Relaxed structures from a DFT study of SiH2(NMe2)2 adsorbed on bare Cu(111)

They can include metastable forms and reference structures, such as a clean host or a free molecule. Learned potentials proposed many of the starting structures, and made any amorphous part.

A slab (C4Cu64H14N2Si), relaxed in r2SCAN+rVV10 with the first 32 atoms held:
85
Lattice="10.07 0 0 -5.035 8.7209 0 0 0 27" pbc="T T F"
Cu 0 1.454 5
Cu 2.518 1.454 5
Cu 5.035 1.454 5
Cu 7.553 1.454 5
Cu -1.259 3.634 5
Cu 1.259 3.634 5
Cu 3.776 3.634 5
Cu 6.294 3.634 5
Cu -2.518 5.814 5
Cu 0 5.814 5
Cu 2.518 5.814 5
Cu 5.035 5.814 5
Cu -3.776 7.994 5
Cu -1.259 7.994 5
Cu 1.259 7.994 5
Cu 3.776 7.994 5
Cu 1.259 0.727 7.056
Cu 3.776 0.727 7.056
Cu 6.294 0.727 7.056
Cu 8.811 0.727 7.056
Cu 0 2.907 7.056
Cu 2.518 2.907 7.056
Cu 5.035 2.907 7.056
Cu 7.553 2.907 7.056
Cu -1.259 5.087 7.056
Cu 1.259 5.087 7.056
Cu 3.776 5.087 7.056
Cu 6.294 5.087 7.056
Cu -2.518 7.267 7.056
Cu 0 7.267 7.056
Cu 2.518 7.267 7.056
Cu 5.035 7.267 7.056
Cu 2.485 0.022 9.101
Cu 4.995 0.026 9.095
Cu 7.514 0.044 9.123
Cu 10.036 0.02 9.093
Cu 1.218 2.206 9.086
Cu 3.748 2.197 9.105
Cu 8.754 2.193 9.123
Cu -0.033 4.382 9.081
Cu 2.485 4.38 9.088
Cu 5.007 4.377 9.105
Cu 7.51 4.382 9.095
Cu -1.29 6.559 9.086
Cu 1.224 6.559 9.081
Cu 3.734 6.564 9.086
Cu 6.258 6.558 9.101
Cu 6.262 2.199 9.162
Cu -0.031 1.476 11.119
Cu 2.43 1.478 11.115
Cu -1.267 3.684 11.085
Cu 1.216 3.664 11.127
Cu 3.705 3.676 11.124
Cu -0.043 5.84 11.123
Cu 2.47 5.837 11.127
Cu -2.558 5.867 11.115
Cu 4.971 5.879 11.115
Cu -3.828 8.025 11.142
Cu -1.324 8.004 11.116
Cu 1.211 7.978 11.086
Cu 3.742 8.011 11.119
Cu 4.938 1.45 11.162
Cu 6.25 3.721 11.16
Cu 7.545 1.458 11.281
H 4.912 1.135 12.772
H 6.514 3.904 12.768
Si 5.743 2.502 13.085
N 7.254 1.63 13.48
H -1.628 3.373 13.671
H 1.305 8.449 13.672
H -0.79 1.853 14.006
H 3.04 8.487 14.014
C 7.137 0.317 14.132
C 8.334 2.388 14.129
H 3.456 1.41 14.322
N 4.682 3.12 14.281
H 5.593 5.016 14.35
H 2.587 2.949 14.422
H 3.825 5.04 14.425
C 3.495 2.418 14.738
C 4.722 4.495 14.749
H 6.923 0.43 15.203
H 8.133 2.514 15.201
H 3.484 2.342 15.832
H 4.769 4.532 15.844

A slab (C4Cu64H14N2Si), relaxed in r2SCAN+rVV10 with the first 32 atoms held:
85
Lattice="10.07 0 0 -5.035 8.7209 0 0 0 27" pbc="T T F"
Cu 0 1.454 5
Cu 2.518 1.454 5
Cu 5.035 1.454 5
Cu 7.553 1.454 5
Cu -1.259 3.634 5
Cu 1.259 3.634 5
Cu 3.776 3.634 5
Cu 6.294 3.634 5
Cu -2.518 5.814 5
Cu 0 5.814 5
Cu 2.518 5.814 5
Cu 5.035 5.814 5
Cu -3.776 7.994 5
Cu -1.259 7.994 5
Cu 1.259 7.994 5
Cu 3.776 7.994 5
Cu 1.259 0.727 7.056
Cu 3.776 0.727 7.056
Cu 6.294 0.727 7.056
Cu 8.811 0.727 7.056
Cu 0 2.907 7.056
Cu 2.518 2.907 7.056
Cu 5.035 2.907 7.056
Cu 7.553 2.907 7.056
Cu -1.259 5.087 7.056
Cu 1.259 5.087 7.056
Cu 3.776 5.087 7.056
Cu 6.294 5.087 7.056
Cu -2.518 7.267 7.056
Cu 0 7.267 7.056
Cu 2.518 7.267 7.056
Cu 5.035 7.267 7.056
Cu 2.48 0.014 9.083
Cu 4.997 0.02 9.095
Cu 7.516 0.014 9.086
Cu 10.032 0.024 9.088
Cu 1.224 2.209 9.101
Cu 3.74 2.202 9.096
Cu 6.259 2.203 9.098
Cu 8.773 2.208 9.104
Cu 2.475 4.379 9.095
Cu 5 4.39 9.083
Cu 7.523 4.378 9.097
Cu -1.276 6.549 9.126
Cu 1.205 6.551 9.123
Cu 3.742 6.567 9.079
Cu 6.254 6.568 9.078
Cu -0.039 4.389 9.162
Cu -0.05 1.459 11.12
Cu 2.49 1.452 11.112
Cu 4.984 1.478 11.14
Cu 7.477 1.452 11.111
Cu 3.751 3.663 11.115
Cu 6.215 3.659 11.117
Cu -2.609 5.871 11.087
Cu 2.505 5.869 11.086
Cu 4.983 5.853 11.122
Cu -3.831 8.03 11.126
Cu -1.314 8.041 11.122
Cu 1.209 8.038 11.119
Cu 3.728 8.03 11.126
Cu -1.365 3.639 11.165
Cu 1.26 3.641 11.16
Cu -0.054 5.89 11.281
H -1.637 3.758 12.781
H 1.545 3.777 12.774
Si -0.046 3.804 13.094
N -0.053 5.546 13.489
H -2.157 5.7 13.671
H 2.05 5.715 13.677
H -1.264 7.188 14.008
H 1.146 7.197 14.009
C -1.252 6.101 14.132
C 1.141 6.111 14.135
H 2.055 2.384 14.322
H 7.934 2.367 14.325
N -0.041 2.562 14.274
H 8.824 0.841 14.425
H 1.177 0.851 14.424
C 1.168 1.903 14.737
C 8.826 1.893 14.738
H -1.265 5.866 15.204
H 1.152 5.878 15.208
H 1.237 1.936 15.831
H 8.758 1.925 15.833

A slab (C4Cu64H14N2Si), relaxed in r2SCAN+rVV10 with the first 32 atoms held:
85
Lattice="10.07 0 0 -5.035 8.7209 0 0 0 27" pbc="T T F"
Cu 0 1.454 5
Cu 2.518 1.454 5
Cu 5.035 1.454 5
Cu 7.553 1.454 5
Cu -1.259 3.634 5
Cu 1.259 3.634 5
Cu 3.776 3.634 5
Cu 6.294 3.634 5
Cu -2.518 5.814 5
Cu 0 5.814 5
Cu 2.518 5.814 5
Cu 5.035 5.814 5
Cu -3.776 7.994 5
Cu -1.259 7.994 5
Cu 1.259 7.994 5
Cu 3.776 7.994 5
Cu 1.259 0.727 7.056
Cu 3.776 0.727 7.056
Cu 6.294 0.727 7.056
Cu 8.811 0.727 7.056
Cu 0 2.907 7.056
Cu 2.518 2.907 7.056
Cu 5.035 2.907 7.056
Cu 7.553 2.907 7.056
Cu -1.259 5.087 7.056
Cu 1.259 5.087 7.056
Cu 3.776 5.087 7.056
Cu 6.294 5.087 7.056
Cu -2.518 7.267 7.056
Cu 0 7.267 7.056
Cu 2.518 7.267 7.056
Cu 5.035 7.267 7.056
Cu 2.482 0.018 9.086
Cu 4.998 0.023 9.082
Cu 7.514 0.018 9.084
Cu 10.032 0.02 9.095
Cu 1.22 2.2 9.082
Cu 3.736 2.224 9.122
Cu 6.258 2.223 9.12
Cu 8.776 2.199 9.082
Cu -0.037 4.389 9.07
Cu 2.502 4.373 9.12
Cu 7.493 4.373 9.118
Cu -1.296 6.564 9.078
Cu 1.222 6.564 9.076
Cu 3.746 6.558 9.09
Cu 6.248 6.559 9.091
Cu 4.997 4.362 9.193
Cu -0.048 1.477 11.129
Cu 2.449 1.463 11.095
Cu 4.988 1.462 11.089
Cu 7.524 1.462 11.094
Cu -1.279 3.656 11.083
Cu 1.183 3.655 11.084
Cu -0.048 5.849 11.099
Cu -2.554 5.87 11.083
Cu 2.458 5.872 11.085
Cu 4.985 5.873 11.141
Cu -3.825 8.027 11.13
Cu -1.304 8.024 11.123
Cu 1.208 8.025 11.122
Cu 3.726 8.027 11.128
Cu 3.695 3.656 11.31
Cu 6.28 3.656 11.309
N 3.497 3.665 13.554
N 6.485 3.667 13.556
H 1.444 4.15 13.59
H -1.535 4.159 13.589
H -2.612 5.559 13.624
H 2.516 5.554 13.628
H 4.989 5.828 13.576
H 3.984 1.604 13.694
H 6.009 1.603 13.697
H 2.269 1.973 13.751
H 7.722 1.982 13.758
C -2.475 4.542 14.001
C 2.383 4.535 14.002
C 3.254 2.31 14.086
C 6.733 2.314 14.09
Si 4.99 4.433 14.077
H -2.4 4.562 15.098
H 2.309 4.552 15.099
H 3.279 2.302 15.185
H 6.707 2.306 15.189
H 4.988 4.395 15.576

The free adsorbate (C4H14N2Si), relaxed in r2SCAN+rVV10:
21
C4H14N2Si
Si -0.112 0.067 -1.151
H 0.444 1.198 -1.932
H -0.819 -0.975 -1.935
C -1.147 2.065 0.471
N -1.322 0.77 -0.152
C -2.356 -0.025 0.477
H -0.39 2.644 -0.06
H -2.084 2.634 0.446
H -0.839 1.987 1.525
H -3.317 0.504 0.451
H -2.481 -0.972 -0.051
H -2.132 -0.248 1.53
C 2.403 -0.004 0.017
N 1.257 -0.732 -0.485
C 1.193 -2.093 0.005
H 3.335 -0.514 -0.258
H 2.434 1 -0.41
H 2.392 0.092 1.113
H 0.34 -2.614 -0.431
H 1.099 -2.141 1.1
H 2.1 -2.644 -0.271

A slab (C4Cu64H14N2Si), relaxed in rev-vdW-DF2 with the first 32 atoms held:
85
Lattice="10.204 0 0 -5.102 8.8369 0 0 0 27.3591" pbc="T T F"
Cu 0 1.473 5.066
Cu 2.551 1.473 5.066
Cu 5.102 1.473 5.066
Cu 7.653 1.473 5.066
Cu -1.276 3.682 5.066
Cu 1.276 3.682 5.066
Cu 3.826 3.682 5.066
Cu 6.378 3.682 5.066
Cu -2.551 5.891 5.066
Cu 0 5.891 5.066
Cu 2.551 5.891 5.066
Cu 5.102 5.891 5.066
Cu -3.826 8.1 5.066
Cu -1.276 8.1 5.066
Cu 1.276 8.1 5.066
Cu 3.826 8.1 5.066
Cu 1.276 0.737 7.15
Cu 3.826 0.737 7.15
Cu 6.378 0.737 7.15
Cu 8.928 0.737 7.15
Cu 0 2.946 7.15
Cu 2.551 2.946 7.15
Cu 5.102 2.946 7.15
Cu 7.653 2.946 7.15
Cu -1.276 5.155 7.15
Cu 1.276 5.155 7.15
Cu 3.826 5.155 7.15
Cu 6.378 5.155 7.15
Cu -2.551 7.364 7.15
Cu 0 7.364 7.15
Cu 2.552 7.364 7.15
Cu 5.102 7.364 7.15
Cu 2.519 0.02 9.218
Cu 5.064 0.026 9.214
Cu 7.616 0.043 9.241
Cu 10.171 0.019 9.211
Cu 1.236 2.234 9.202
Cu 3.801 2.224 9.224
Cu 8.872 2.22 9.241
Cu -0.03 4.439 9.197
Cu 2.519 4.437 9.205
Cu 5.076 4.432 9.224
Cu 7.61 4.437 9.215
Cu -1.305 6.644 9.204
Cu 1.242 6.643 9.197
Cu 3.785 6.649 9.203
Cu 6.343 6.644 9.218
Cu 6.348 2.226 9.284
Cu -1.282 3.73 11.228
Cu 1.231 8.081 11.227
Cu -0.028 1.493 11.266
Cu 2.466 1.494 11.26
Cu 5.01 1.468 11.305
Cu 1.234 3.709 11.275
Cu 3.754 3.722 11.269
Cu 6.332 3.763 11.308
Cu -2.59 5.94 11.261
Cu -0.041 5.914 11.271
Cu 2.506 5.912 11.275
Cu 5.041 5.953 11.26
Cu -3.875 8.128 11.289
Cu -1.338 8.107 11.26
Cu 3.795 8.114 11.266
Cu 7.652 1.475 11.431
H 4.996 1.162 12.946
H 6.568 3.928 12.956
Si 5.82 2.523 13.273
N 7.345 1.653 13.668
H -1.683 3.416 13.853
H 1.325 8.581 13.855
H -0.827 1.895 14.211
H 3.069 8.619 14.212
C 7.226 0.338 14.322
C 8.417 2.426 14.321
H 3.559 1.379 14.521
N 4.744 3.128 14.478
H 5.62 5.049 14.527
H 2.658 2.901 14.751
H 3.852 5.025 14.758
C 3.604 2.376 14.983
C 4.793 4.49 14.987
H 7.004 0.453 15.401
H 8.206 2.559 15.4
H 3.666 2.247 16.079
H 4.936 4.502 16.084

A slab (C4Cu64H14N2Si), relaxed in vdW-DF2 with the first 32 atoms held:
85
Lattice="10.6168 0 0 -5.3084 9.1944 0 0 0 28.4661" pbc="T T F"
Cu 0 1.533 5.271
Cu 2.655 1.533 5.271
Cu 5.308 1.533 5.271
Cu 7.963 1.533 5.271
Cu -1.327 3.831 5.271
Cu 1.327 3.831 5.271
Cu 3.981 3.831 5.271
Cu 6.636 3.831 5.271
Cu -2.655 6.13 5.271
Cu 0 6.13 5.271
Cu 2.655 6.13 5.271
Cu 5.308 6.13 5.271
Cu -3.981 8.428 5.271
Cu -1.327 8.428 5.271
Cu 1.327 8.428 5.271
Cu 3.981 8.428 5.271
Cu 1.327 0.766 7.439
Cu 3.981 0.766 7.439
Cu 6.636 0.766 7.439
Cu 9.289 0.766 7.439
Cu 0 3.065 7.439
Cu 2.655 3.065 7.439
Cu 5.308 3.065 7.439
Cu 7.963 3.065 7.439
Cu -1.327 5.363 7.439
Cu 1.327 5.363 7.439
Cu 3.981 5.363 7.439
Cu 6.636 5.363 7.439
Cu -2.655 7.662 7.439
Cu 0 7.662 7.439
Cu 2.655 7.662 7.439
Cu 5.308 7.662 7.439
Cu 2.63 0.014 9.587
Cu 5.283 0.013 9.581
Cu 7.938 0.03 9.611
Cu 10.595 0.012 9.578
Cu 1.303 2.314 9.579
Cu 3.958 2.313 9.582
Cu 6.624 2.305 9.614
Cu 9.251 2.304 9.611
Cu -0.021 4.61 9.58
Cu 2.63 4.611 9.582
Cu 5.284 4.61 9.582
Cu 7.939 4.612 9.581
Cu -1.351 6.909 9.586
Cu 1.305 6.907 9.58
Cu 3.956 6.908 9.579
Cu 6.611 6.91 9.587
Cu -0.008 1.541 11.716
Cu 2.627 1.546 11.741
Cu 5.268 1.538 11.723
Cu 1.305 3.845 11.738
Cu 3.952 3.847 11.731
Cu -1.344 3.859 11.716
Cu 6.61 3.862 11.724
Cu -2.678 6.148 11.743
Cu -0.023 6.142 11.744
Cu 2.63 6.141 11.738
Cu 5.282 6.145 11.741
Cu -4.004 8.441 11.745
Cu -1.356 8.439 11.743
Cu 1.293 8.428 11.715
Cu 3.97 8.43 11.716
Cu 7.937 1.545 11.877
H 5.42 1.571 14.588
H -0.496 1.681 14.553
H 6.686 3.725 14.565
H 3.556 8.753 14.555
N 8.008 1.498 14.696
H -1.354 3.213 14.768
H 1.801 8.767 14.771
C 8.04 0.06 15.07
C 9.284 2.163 15.069
Si 6.527 2.375 15.143
H -1.144 2.106 16.152
H 2.874 9.117 16.153
N 6.204 2.586 16.834
H 5.098 0.795 17.016
H 7.214 4.438 16.967
C 6.795 3.675 17.626
C 5.562 1.549 17.654
H 6.28 1.044 18.317
H 4.778 1.987 18.285
H 7.597 3.315 18.287
H 6.033 4.151 18.256
